Relaxed structures: P63/mmc Zr2InN(0001) on P3121 GeO2(10-10)

6 cells of Zr2InN(0001) on 2 of GeO2(10-10), with [1-100] along [0001]; the film is strained by +0.0% and −0.7% in the plane and +0.3% along its normal. The learned potential PET-MAD placed the film on the substrate, for up to three pairs of terminations. DFT then relaxed up to 6 Å on each side of the interface, with the rest of the substrate held and the rest of the film rigid, and the same atoms of each slab alone.

The interface (30 Ge, 12 In, 12 N, 60 O and 24 Zr atoms), relaxed in r2SCAN+rVV10:
138
Lattice="0 5.6507 0 -9.855 0 0 0 0 48" pbc="T T F"
O -6.404 0.461 7.034
O -1.477 0.461 7.034
O -5.859 3.271 6.996
O -0.931 3.271 6.996
Ge -5.705 1.807 7.931
Ge -0.778 1.807 7.931
Ge -6.487 4.598 7.928
Ge -1.559 4.598 7.928
O -8.982 1.37 8.281
O -4.054 1.37 8.281
O -8.132 4.316 8.411
O -3.205 4.316 8.411
Ge -8.937 5.572 9.296
Ge -4.01 5.572 9.296
O -6.392 2.228 9.475
O -1.465 2.228 9.475
O -5.631 4.963 9.456
O -0.703 4.963 9.456
O -8.24 0.395 10.805
O -3.313 0.395 10.805
Ge -7.198 1.8 10.952
Ge -2.271 1.8 10.952
O -8.146 3.216 11.301
O -3.218 3.216 11.301
O -6.095 1.395 12.256
O -1.168 1.395 12.256
O -5.486 4.255 12.608
O -0.559 4.255 12.608
Ge -8.755 3.767 12.842
Ge -3.827 3.767 12.842
Ge -6.291 0 13.298
Ge -1.364 0 13.298
O -7.95 5.162 13.533
O -3.022 5.162 13.533
O -8.559 2.372 13.884
O -3.632 2.372 13.884
O -5.665 0.488 14.852
O -0.737 0.488 14.852
Ge -9.591 1.884 15.204
Ge -4.664 1.884 15.204
O -5.665 3.279 15.555
O -0.737 3.279 15.555
O -8.559 1.395 16.523
O -3.632 1.395 16.523
O -7.95 4.255 16.875
O -3.022 4.255 16.875
Ge -6.291 3.767 17.109
Ge -1.364 3.767 17.109
Ge -8.755 0 17.566
Ge -3.827 0 17.566
O -5.486 5.162 17.8
O -0.559 5.162 17.8
O -6.095 2.372 18.152
O -1.168 2.372 18.152
O -8.129 0.488 19.119
O -3.201 0.488 19.119
Ge -7.128 1.884 19.471
Ge -2.2 1.884 19.471
O -8.129 3.279 19.823
O -3.201 3.279 19.823
O -6.095 1.395 20.791
O -1.168 1.395 20.791
O -5.486 4.255 21.142
O -0.559 4.255 21.142
Ge -8.755 3.767 21.377
Ge -3.827 3.767 21.377
Ge -1.401 5.628 21.776
Ge -6.264 0.012 21.857
O -3.055 5.192 22.02
O -7.918 5.131 22.097
O -8.588 2.352 22.402
O -3.625 2.371 22.409
O -0.719 0.344 23.345
O -5.633 0.544 23.394
Ge -9.685 1.838 23.664
Ge -4.598 1.914 23.786
O -1.015 3.067 23.928
O -5.514 3.328 24.254
O -8.742 1.275 25.018
O -3.669 1.54 25.211
Ge -0.964 4.388 25.169
O -2.775 4.575 25.18
Ge -6.249 3.606 25.852
Ge -3.611 0.081 26.209
Ge -8.362 2.271 26.439
O -5.379 5.195 26.363
O -5.299 2.889 27.456
O -0.516 0.401 27.69
O -2.116 3.196 27.678
O -7.296 4.298 27.715
Zr -3.737 2.303 28.639
Zr -5.537 5.016 28.601
Zr -0.546 2.261 28.698
Zr -2.086 5.062 28.72
Zr -8.768 5.204 28.658
Zr -7.038 2.343 28.804
N -5.422 1.281 29.9
N -2.133 1.331 29.945
N -3.826 4.119 29.885
N -8.741 1.333 29.989
N -0.488 4.174 29.966
N -7.02 4.147 30.198
Zr -3.794 0.349 31.195
Zr -7.045 0.383 31.237
Zr -0.499 0.384 31.268
Zr -8.724 3.208 31.253
Zr -5.372 3.152 31.261
Zr -2.147 3.2 31.259
In -7.066 2.258 33.718
In -3.781 2.258 33.718
In -0.497 2.258 33.718
In -8.709 5.084 33.718
In -5.424 5.084 33.718
In -2.139 5.084 33.718
Zr -7.066 0.371 36.191
Zr -3.781 0.371 36.191
Zr -0.496 0.371 36.191
Zr -8.709 3.197 36.191
Zr -5.424 3.197 36.191
Zr -2.139 3.197 36.191
N -8.709 1.313 37.467
N -5.424 1.313 37.467
N -2.139 1.313 37.467
N -7.067 4.138 37.467
N -3.782 4.138 37.467
N -0.497 4.138 37.467
Zr -7.069 2.254 38.694
Zr -3.784 2.254 38.694
Zr -0.499 2.254 38.694
Zr -8.711 5.08 38.694
Zr -5.426 5.08 38.694
Zr -2.141 5.08 38.694
In -7.071 0.356 41.194
In -3.786 0.356 41.194
In -0.501 0.356 41.194
In -8.714 3.182 41.194
In -5.429 3.182 41.194
In -2.144 3.182 41.194

The strained slab of P63/mmc Zr2InN(0001) alone (12 In, 12 N and 24 Zr atoms), relaxed in r2SCAN+rVV10:
48
Lattice="0 5.6507 0 -9.855 0 0 0 0 25.6" pbc="T T F"
Zr -7.154 2.085 6.599
Zr -3.869 2.085 6.599
Zr -0.584 2.085 6.599
Zr -8.797 4.91 6.599
Zr -5.512 4.91 6.599
Zr -2.227 4.91 6.599
N -8.797 1.136 7.853
N -5.512 1.136 7.853
N -2.227 1.136 7.853
N -7.154 3.962 7.853
N -3.869 3.962 7.853
N -0.584 3.962 7.853
Zr -7.154 0.196 9.068
Zr -3.869 0.196 9.068
Zr -0.584 0.196 9.068
Zr -8.797 3.022 9.068
Zr -5.512 3.022 9.068
Zr -2.227 3.022 9.068
In -7.154 2.083 11.545
In -3.869 2.083 11.545
In -0.584 2.083 11.545
In -8.797 4.908 11.545
In -5.512 4.908 11.545
In -2.227 4.908 11.545
Zr -7.154 0.196 14.018
Zr -3.869 0.196 14.018
Zr -0.584 0.196 14.018
Zr -8.796 3.021 14.018
Zr -5.511 3.021 14.018
Zr -2.227 3.021 14.018
N -8.797 1.137 15.294
N -5.512 1.137 15.294
N -2.227 1.137 15.294
N -7.154 3.963 15.294
N -3.869 3.963 15.294
N -0.584 3.963 15.294
Zr -7.156 2.079 16.521
Zr -3.871 2.079 16.521
Zr -0.586 2.079 16.521
Zr -8.799 4.904 16.521
Zr -5.514 4.904 16.521
Zr -2.229 4.904 16.521
In -7.159 0.181 19.021
In -3.874 0.181 19.021
In -0.589 0.181 19.021
In -8.801 3.006 19.021
In -5.516 3.006 19.021
In -2.231 3.006 19.021

The interface (30 Ge, 12 In, 12 N, 60 O and 24 Zr atoms), relaxed in r2SCAN+rVV10:
138
Lattice="0 5.6507 0 -9.855 0 0 0 0 48" pbc="T T F"
O -8.572 1.756 6.76
O -3.645 1.756 6.76
O -7.975 4.441 7.164
O -3.048 4.441 7.164
Ge -8.735 0.377 7.641
Ge -3.807 0.377 7.641
Ge -6.495 4.082 7.901
Ge -1.567 4.082 7.901
O -5.455 5.41 8.014
O -0.527 5.41 8.014
O -6.064 2.586 8.594
O -1.136 2.586 8.594
O -8.028 0.457 9.317
O -3.101 0.457 9.317
Ge -7.145 1.862 9.811
Ge -2.217 1.862 9.811
O -8.128 3.269 10.176
O -3.201 3.269 10.176
O -6.102 1.383 11.122
O -1.175 1.383 11.122
O -5.481 4.265 11.479
O -0.553 4.265 11.479
Ge -8.756 3.767 11.727
Ge -3.828 3.767 11.727
Ge -6.291 0 12.177
Ge -1.364 0 12.177
O -7.95 5.162 12.411
O -3.022 5.162 12.411
O -8.559 2.372 12.763
O -3.632 2.372 12.763
O -5.665 0.488 13.731
O -0.737 0.488 13.731
Ge -9.591 1.884 14.082
Ge -4.664 1.884 14.082
O -5.665 3.279 14.434
O -0.737 3.279 14.434
O -8.559 1.395 15.402
O -3.632 1.395 15.402
O -7.95 4.255 15.753
O -3.022 4.255 15.753
Ge -6.291 3.767 15.988
Ge -1.364 3.767 15.988
Ge -8.755 0 16.444
Ge -3.827 0 16.444
O -5.486 5.162 16.679
O -0.559 5.162 16.679
O -6.095 2.372 17.03
O -1.168 2.372 17.03
O -8.129 0.488 17.998
O -3.201 0.488 17.998
Ge -7.128 1.884 18.35
Ge -2.2 1.884 18.35
O -8.129 3.279 18.701
O -3.201 3.279 18.701
O -6.095 1.395 19.669
O -1.168 1.395 19.669
O -5.486 4.255 20.021
O -0.559 4.255 20.021
Ge -8.755 3.767 20.255
Ge -3.827 3.767 20.255
Ge -6.291 0 20.712
Ge -1.364 0 20.712
O -7.95 5.162 20.946
O -3.022 5.162 20.946
O -8.559 2.372 21.298
O -3.632 2.372 21.298
O -5.615 0.451 22.222
O -0.696 0.474 22.263
Ge -4.639 1.837 22.616
Ge -9.477 1.794 22.681
O -0.487 3.3 22.989
O -5.804 2.994 23.243
O -3.353 1.332 23.678
O -8.508 1.26 24.074
O -2.853 4.169 24.404
Ge -1.183 3.644 24.539
Ge -6.152 3.84 24.734
O -5.31 5.355 24.661
Ge -3.592 0.025 24.793
O -7.824 4.277 24.939
O -1.168 2.045 25.256
Ge -8.743 0.093 25.402
O -0.488 4.994 25.404
O -5.431 3.005 26.117
O -3.737 0.867 26.347
Ge -5.66 1.239 26.523
Ge -1.649 1.905 26.969
O -8.686 0.735 27.107
O -7.097 4.22 27.743
O -3.711 4.328 27.774
Zr -5.352 3.398 28.519
Zr -3.639 0.552 28.635
Zr -7.026 0.46 28.726
Zr -0.344 0.526 28.805
Zr -8.627 3.314 28.771
Zr -2.116 3.46 28.89
N -5.336 5.219 29.949
N -6.982 2.425 29.984
N -3.742 2.439 29.995
N -8.583 5.131 30.02
N -2.097 5.337 30.048
N -0.418 2.365 30.108
Zr -5.355 1.483 31.228
Zr -8.618 1.414 31.276
Zr -2.07 1.48 31.288
Zr -6.973 4.261 31.274
Zr -3.74 4.311 31.292
Zr -0.413 4.284 31.294
In -6.989 0.52 33.746
In -3.704 0.52 33.746
In -0.419 0.52 33.746
In -8.631 3.346 33.746
In -5.346 3.346 33.746
In -2.061 3.346 33.746
Zr -8.631 1.459 36.219
Zr -5.346 1.459 36.219
Zr -2.061 1.459 36.219
Zr -6.989 4.284 36.219
Zr -3.704 4.284 36.219
Zr -0.419 4.284 36.219
N -6.989 2.4 37.494
N -3.704 2.4 37.494
N -0.419 2.4 37.494
N -8.631 5.225 37.494
N -5.346 5.225 37.494
N -2.061 5.225 37.494
Zr -6.991 0.516 38.722
Zr -3.706 0.516 38.722
Zr -0.421 0.516 38.722
Zr -8.634 3.342 38.722
Zr -5.349 3.342 38.722
Zr -2.064 3.342 38.722
In -8.636 1.444 41.222
In -5.351 1.444 41.222
In -2.066 1.444 41.222
In -6.994 4.269 41.222
In -3.709 4.269 41.222
In -0.424 4.269 41.222
